Relaxed structures from a DFT study of these cases:
- the Rh-O pair (Rh on Cu's site and interstitial O) in Cu (Fm-3m); 108-site supercell
- Rh on Cu's site in Cu (Fm-3m); 108-site supercell
- interstitial O in Cu (Fm-3m); 108-site supercell

They can include metastable forms, forms that only their symmetry keeps from distorting, and reference structures, such as a clean host or a free molecule. Many lattices were held, and may come from another functional. Learned potentials proposed many of the starting structures, and made any amorphous part.

A supercell with Rh in place of Cu and interstitial O (107 Cu, 1 O and 1 Rh atoms), relaxed in r2SCAN:
109
Lattice="0 0 10.7158 10.7158 0 0 0 10.7158 0" pbc="T T T"
Cu 1.786 0 1.786
Cu 5.171 0 1.771
Cu 9.117 0 1.771
Cu 0.033 1.818 1.79
Cu 3.539 1.818 1.79
Cu 7.144 1.973 1.771
Cu 1.786 3.586 1.789
Cu 5.326 3.605 1.79
Cu 8.962 3.605 1.79
Cu 0.014 5.358 1.789
Cu 3.557 5.358 1.789
Cu 7.144 5.358 1.786
Cu 1.786 7.129 1.789
Cu 5.326 7.111 1.79
Cu 8.962 7.111 1.79
Cu 7.144 8.743 1.771
Cu 0.033 8.898 1.79
Cu 3.539 8.898 1.79
O 7.144 0 1.933
Cu 0.025 0 3.598
Cu 3.547 0 3.598
Cu 1.786 1.799 3.587
Cu 5.334 1.81 3.601
Cu 8.954 1.81 3.601
Cu 0.011 3.583 3.582
Cu 3.56 3.583 3.582
Cu 7.144 3.597 3.598
Cu 1.786 5.358 3.578
Cu 5.345 5.358 3.587
Cu 8.943 5.358 3.587
Cu 0.011 7.132 3.582
Cu 3.56 7.132 3.582
Cu 7.144 7.119 3.598
Cu 1.786 8.917 3.587
Cu 5.334 8.906 3.601
Cu 8.954 8.906 3.601
Cu 7.144 0 3.851
Cu 1.786 0 5.361
Cu 5.309 0 5.407
Cu 8.979 0 5.407
Cu 0.014 1.799 5.368
Cu 3.558 1.799 5.368
Cu 7.144 1.835 5.407
Cu 1.786 3.582 5.36
Cu 5.345 3.586 5.368
Cu 8.943 3.586 5.368
Cu 0.01 5.358 5.36
Cu 3.562 5.358 5.36
Cu 7.144 5.358 5.361
Cu 1.786 7.134 5.36
Cu 5.345 7.13 5.368
Cu 8.943 7.13 5.368
Cu 0.014 8.917 5.368
Cu 3.558 8.917 5.368
Cu 7.144 8.881 5.407
Cu 0.031 0 7.141
Cu 3.541 0 7.141
Cu 7.144 0 7.145
Cu 1.786 1.799 7.137
Cu 5.336 1.808 7.142
Cu 8.952 1.808 7.142
Cu 0.012 3.584 7.138
Cu 3.56 3.584 7.138
Cu 7.144 3.603 7.141
Cu 1.786 5.358 7.137
Cu 5.345 5.358 7.137
Cu 8.943 5.358 7.137
Cu 0.012 7.132 7.138
Cu 3.56 7.132 7.138
Cu 7.144 7.113 7.141
Cu 1.786 8.917 7.137
Cu 5.336 8.908 7.142
Cu 8.952 8.908 7.142
Cu 1.786 0 8.917
Cu 5.309 0 8.872
Cu 8.978 0 8.872
Cu 0.021 1.801 8.912
Cu 3.551 1.801 8.912
Cu 7.144 1.834 8.872
Cu 1.786 3.585 8.917
Cu 5.343 3.593 8.912
Cu 8.945 3.593 8.912
Cu 0.013 5.358 8.917
Cu 3.559 5.358 8.917
Cu 7.144 5.358 8.917
Cu 1.786 7.131 8.917
Cu 5.343 7.123 8.912
Cu 8.945 7.123 8.912
Cu 0.021 8.915 8.912
Cu 3.551 8.915 8.912
Cu 7.144 8.881 8.872
Rh 7.144 0 10.584
Cu 0.031 0 10.684
Cu 3.541 0 10.684
Cu 1.786 1.802 10.702
Cu 5.313 1.83 10.687
Cu 8.974 1.83 10.687
Cu 0.015 3.587 10.704
Cu 3.556 3.587 10.704
Cu 7.144 3.603 10.684
Cu 1.786 5.358 10.709
Cu 5.342 5.358 10.702
Cu 8.946 5.358 10.702
Cu 0.015 7.128 10.704
Cu 3.556 7.128 10.704
Cu 7.144 7.113 10.684
Cu 1.786 8.914 10.702
Cu 5.313 8.885 10.687
Cu 8.974 8.885 10.687

A supercell with Rh in place of Cu and interstitial O (107 Cu, 1 O and 1 Rh atoms), relaxed in r2SCAN:
109
Lattice="0 0 10.7158 10.7158 0 0 0 10.7158 0" pbc="T T T"
Cu 1.811 0.027 1.788
Cu 5.309 0.026 1.813
Cu 8.971 0.206 1.827
Cu 0.045 1.831 1.79
Cu 3.564 1.803 1.791
Cu 7.118 1.835 1.813
Cu 1.801 3.58 1.787
Cu 5.341 3.58 1.791
Cu 8.935 3.579 1.791
Cu 0.028 5.333 1.788
Cu 3.564 5.343 1.787
Cu 7.117 5.333 1.788
Cu 8.935 6.978 1.792
Cu 1.811 7.115 1.788
Cu 5.313 7.099 1.79
Cu 0.166 8.924 1.792
Cu 3.565 8.924 1.791
Cu 6.938 8.889 1.827
O 8.9 8.96 1.756
Cu 0.03 0.027 3.602
Cu 3.564 0.015 3.593
Cu 7.121 0.023 3.601
Cu 1.798 1.803 3.586
Cu 5.342 1.802 3.591
Cu 8.934 1.831 3.617
Cu 0.016 3.579 3.588
Cu 3.568 3.576 3.581
Cu 7.128 3.58 3.593
Cu 1.795 5.349 3.583
Cu 5.341 5.346 3.586
Cu 8.932 5.333 3.6
Cu 0.024 7.12 3.596
Cu 3.565 7.128 3.588
Cu 7.116 7.114 3.602
Cu 1.811 8.928 3.6
Cu 5.313 8.926 3.617
Cu 8.935 8.924 3.738
Cu 1.796 0.012 5.368
Cu 5.345 0.011 5.373
Cu 8.932 0.027 5.383
Cu 0.014 1.803 5.37
Cu 3.569 1.799 5.366
Cu 7.133 1.799 5.373
Cu 1.793 3.576 5.365
Cu 5.345 3.575 5.366
Cu 8.931 3.58 5.373
Cu 0.011 5.349 5.367
Cu 7.132 5.347 5.368
Cu 3.567 5.351 5.365
Cu 1.795 7.133 5.367
Cu 5.341 7.13 5.37
Cu 8.932 7.115 5.383
Cu 0.028 8.928 5.383
Cu 3.564 8.929 5.373
Cu 7.117 8.927 5.383
Cu 0.021 0.015 7.136
Cu 3.568 0.009 7.14
Cu 7.133 0.011 7.146
Cu 1.794 1.799 7.141
Cu 5.345 1.799 7.137
Cu 8.935 1.803 7.136
Cu 0.009 3.576 7.14
Cu 3.568 3.576 7.14
Cu 7.135 3.576 7.14
Cu 5.345 5.349 7.141
Cu 8.931 5.343 7.136
Cu 1.793 5.351 7.139
Cu 0.016 7.128 7.137
Cu 3.568 7.135 7.14
Cu 7.128 7.123 7.136
Cu 1.801 8.929 7.136
Cu 5.341 8.925 7.136
Cu 8.935 8.924 7.137
Cu 1.801 0.011 8.917
Cu 5.328 0.006 8.9
Cu 8.957 0.026 8.881
Cu 0.019 1.802 8.914
Cu 3.565 1.799 8.917
Cu 7.138 1.816 8.9
Cu 1.794 3.575 8.917
Cu 5.345 3.579 8.917
Cu 8.935 3.58 8.913
Cu 0.014 5.346 8.913
Cu 3.569 5.349 8.917
Cu 7.133 5.343 8.917
Cu 1.798 7.13 8.913
Cu 5.342 7.124 8.914
Cu 8.934 7.099 8.885
Cu 0.045 8.926 8.885
Cu 3.564 8.925 8.913
Cu 7.118 8.903 8.881
Cu 8.971 8.889 10.51
Cu 0.029 0.023 10.693
Cu 3.574 0.011 10.705
Rh 7.13 0.013 10.702
Cu 1.801 1.799 10.705
Cu 5.328 1.816 10.71
Cu 8.957 1.835 10.69
Cu 0.021 3.58 10.7
Cu 3.568 3.576 10.707
Cu 7.133 3.57 10.705
Cu 1.796 5.347 10.704
Cu 5.345 5.343 10.705
Cu 8.932 5.333 10.689
Cu 0.03 7.114 10.688
Cu 3.564 7.123 10.7
Cu 7.121 7.115 10.693
Cu 1.811 8.927 10.689
Cu 5.309 8.903 10.69

A supercell with Rh in place of Cu and interstitial O (107 Cu, 1 O and 1 Rh atoms), relaxed in r2SCAN:
109
Lattice="0 0 10.7158 10.7158 0 0 0 10.7158 0" pbc="T T T"
Rh 7.185 0 0.024
Cu 10.682 0 0.034
Cu 1.756 1.81 0.027
Cu 5.363 1.823 0.021
Cu 8.954 1.829 0.011
Cu 3.567 3.601 0.03
Cu 7.152 3.584 0.006
Cu 10.71 3.594 0.01
Cu 1.776 5.358 0.014
Cu 5.366 5.358 0.013
Cu 8.928 5.358 0.005
Cu 3.567 7.115 0.03
Cu 7.152 7.132 0.006
Cu 10.71 7.121 0.01
Cu 1.756 8.906 0.027
Cu 5.363 8.893 0.021
Cu 8.954 8.887 0.011
Cu 3.568 0 0.198
Cu 1.749 0 1.823
Cu 5.369 0 1.836
Cu 8.96 0 1.833
Cu 3.563 1.82 1.823
Cu 7.158 1.818 1.818
Cu 10.709 1.804 1.806
Cu 1.775 3.587 1.802
Cu 5.362 3.588 1.8
Cu 8.933 3.59 1.798
Cu 3.568 5.358 1.802
Cu 7.148 5.358 1.793
Cu 10.711 5.358 1.799
Cu 1.775 7.129 1.802
Cu 5.362 7.128 1.8
Cu 8.933 7.126 1.798
Cu 3.563 8.896 1.823
Cu 7.158 8.898 1.818
Cu 10.709 8.912 1.806
Cu 3.567 0 3.58
Cu 7.159 0 3.572
Cu 10.714 0 3.588
Cu 1.774 1.802 3.58
Cu 5.367 1.804 3.577
Cu 8.936 1.802 3.581
Cu 3.57 3.587 3.578
Cu 7.15 3.589 3.576
Cu 10.712 3.584 3.577
Cu 1.781 5.358 3.577
Cu 5.359 5.358 3.575
Cu 8.932 5.358 3.575
Cu 3.57 7.129 3.578
Cu 7.15 7.127 3.576
Cu 10.712 7.131 3.577
Cu 1.774 8.914 3.58
Cu 5.367 8.911 3.577
Cu 8.936 8.913 3.581
Cu 1.768 0 5.339
Cu 5.391 0 5.327
Cu 8.932 0 5.339
Cu 3.572 1.816 5.334
Cu 7.157 1.8 5.342
Cu 10.711 1.802 5.348
Cu 5.365 3.588 5.347
Cu 8.933 3.586 5.349
Cu 3.57 5.358 5.35
Cu 5.365 7.128 5.347
Cu 8.933 7.13 5.349
Cu 3.572 8.9 5.334
Cu 7.157 8.915 5.342
Cu 10.711 8.914 5.348
Cu 1.78 3.585 5.351
Cu 7.15 5.358 5.35
Cu 10.713 5.358 5.351
Cu 1.78 7.131 5.351
Cu 3.59 0 6.973
Cu 7.182 0 7.104
Cu 10.689 0 7.099
Cu 1.765 1.809 7.119
Cu 5.381 1.816 7.11
Cu 8.935 1.807 7.119
Cu 3.571 3.602 7.117
Cu 7.154 3.589 7.128
Cu 10.709 3.587 7.13
Cu 1.776 5.358 7.131
Cu 5.367 5.358 7.13
Cu 8.932 5.358 7.131
Cu 3.571 7.114 7.117
Cu 7.154 7.127 7.128
Cu 10.709 7.128 7.13
Cu 1.765 8.907 7.119
Cu 5.381 8.9 7.11
Cu 8.935 8.909 7.119
Cu 1.58 0 8.924
Cu 5.507 0 8.875
Cu 8.963 0 8.9
Cu 7.172 1.827 8.906
Cu 10.691 1.828 8.923
Cu 3.564 1.966 8.925
Cu 1.758 3.605 8.929
Cu 5.382 3.602 8.926
Cu 8.93 3.595 8.922
Cu 3.571 5.358 8.929
Cu 7.152 5.358 8.926
Cu 10.705 5.358 8.925
Cu 1.758 7.111 8.929
Cu 5.382 7.114 8.926
Cu 8.93 7.121 8.922
Cu 3.564 8.75 8.925
Cu 7.172 8.889 8.906
Cu 10.691 8.887 8.923
O 3.537 0 8.951
